Relaxed structures from a DFT study of atomic Cl adsorbed on bare rutile SnO2(110)

They can include metastable forms and reference structures, such as a clean host or a free molecule. Learned potentials proposed many of the starting structures, and made any amorphous part.

A slab (ClO96Sn48, net moment 1 μB), relaxed in r2SCAN+rVV10 with the first 72 atoms held:
145
Lattice="11.7086 0 0 4.0184 10.9974 0 0 0 30" pbc="T T F"
O 7.163 0.916 5
O 9.784 2.749 5
O 12.405 4.582 5
O 3.318 6.415 5
O 5.939 8.248 5
O 8.56 10.081 5
Sn 5.852 0 6.164
Sn 8.473 1.833 6.164
Sn 11.095 3.666 6.164
Sn 13.716 5.498 6.164
Sn 4.628 7.331 6.164
Sn 7.25 9.164 6.164
O 9.682 0.104 6.285
O 4.644 1.728 6.286
O 12.303 1.937 6.285
O 7.265 3.561 6.286
O 3.216 3.77 6.285
O 9.886 5.394 6.286
O 5.837 5.603 6.285
O 12.507 7.226 6.286
O 8.458 7.436 6.285
O 3.42 9.059 6.286
O 11.079 9.269 6.285
O 6.041 10.892 6.286
Sn 11.706 0 6.57
Sn 2.619 1.833 6.57
Sn 5.24 3.666 6.57
Sn 7.861 5.498 6.57
Sn 10.482 7.331 6.57
Sn 13.104 9.164 6.57
O 7.163 0.916 7.616
O 9.784 2.749 7.616
O 12.405 4.582 7.616
O 3.318 6.415 7.616
O 5.939 8.248 7.616
O 8.56 10.08 7.616
O 11.706 0 8.556
O 2.619 1.833 8.556
O 5.24 3.666 8.556
O 7.861 5.499 8.556
O 10.482 7.332 8.556
O 13.103 9.165 8.556
Sn 7.163 0.916 9.634
Sn 9.784 2.749 9.634
Sn 12.405 4.582 9.634
Sn 3.317 6.415 9.634
Sn 5.939 8.248 9.634
Sn 8.56 10.081 9.634
O 9.226 0.756 9.745
O 5.099 1.077 9.744
O 11.848 2.589 9.745
O 7.72 2.91 9.744
O 2.76 4.421 9.745
O 10.341 4.743 9.744
O 5.381 6.254 9.745
O 12.962 6.576 9.744
O 8.002 8.087 9.745
O 3.875 8.409 9.744
O 10.623 9.92 9.745
O 6.496 10.242 9.744
Sn 1.308 0.916 9.898
Sn 3.929 2.749 9.898
Sn 6.551 4.582 9.898
Sn 9.172 6.415 9.898
Sn 11.793 8.248 9.898
Sn 14.414 10.081 9.898
O 11.706 0 11.166
O 2.619 1.833 11.166
O 5.24 3.666 11.166
O 7.861 5.498 11.166
O 10.482 7.331 11.166
O 13.104 9.164 11.166
O 7.164 0.906 11.716
O 9.815 2.741 11.721
O 12.418 4.563 11.739
O 3.314 6.383 11.721
O 5.948 8.243 11.716
O 8.565 10.074 11.721
Sn 8.479 1.83 12.968
Sn 11.11 3.668 13.033
Sn 13.708 5.484 13.034
Sn 4.628 7.325 12.968
Sn 7.255 9.156 12.988
Sn 9.876 10.989 12.988
O 4.684 1.664 13.131
O 7.309 3.502 13.096
O 9.928 5.338 13.128
O 12.545 7.168 13.128
O 3.46 8.998 13.096
O 6.087 10.833 13.131
O 9.643 0.153 13.156
Sn 2.627 1.821 13.246
O 12.275 1.979 13.183
Sn 5.255 3.658 13.231
O 3.186 3.811 13.183
Sn 7.871 5.488 13.25
O 5.804 5.657 13.156
O 8.421 7.487 13.156
Sn 13.11 9.152 13.25
O 11.043 9.32 13.156
Sn 4.018 10.981 13.232
Sn 10.489 7.321 13.253
O 7.15 0.929 14.328
O 9.736 2.767 14.311
O 3.317 6.466 14.311
O 5.931 8.264 14.328
O 8.555 10.088 14.334
O 12.388 4.606 14.394
O 5.343 3.599 15.241
O 4.043 10.878 15.241
O 2.679 1.747 15.293
O 7.895 5.459 15.27
O 10.495 7.314 15.274
O 13.129 9.119 15.27
Sn 7.156 0.91 16.313
O 11.795 2.547 16.309
Sn 9.779 2.73 16.291
O 2.817 4.457 16.307
Sn 3.337 6.413 16.291
Sn 5.947 8.252 16.313
Sn 8.577 10.056 16.314
O 9.187 0.786 16.547
Sn 12.45 4.518 16.453
O 5.366 6.302 16.546
Sn 1.258 0.887 16.623
Sn 3.975 2.786 16.623
O 10.389 4.634 16.642
O 13.048 6.493 16.641
O 7.968 8.129 16.58
O 10.596 9.967 16.581
O 5.115 1.008 16.667
O 7.76 2.832 16.653
Sn 6.575 4.582 16.723
Sn 9.199 6.379 16.719
Sn 11.817 8.21 16.72
O 3.935 8.344 16.653
Sn 14.407 10.058 16.723
O 6.555 10.203 16.667
O 11.693 0.032 17.862
O 2.554 1.925 17.892
O 5.214 3.689 17.862
O 7.859 5.515 17.892
O 10.487 7.324 17.885
O 13.089 9.171 17.893
Cl 12.93 3.834 18.785
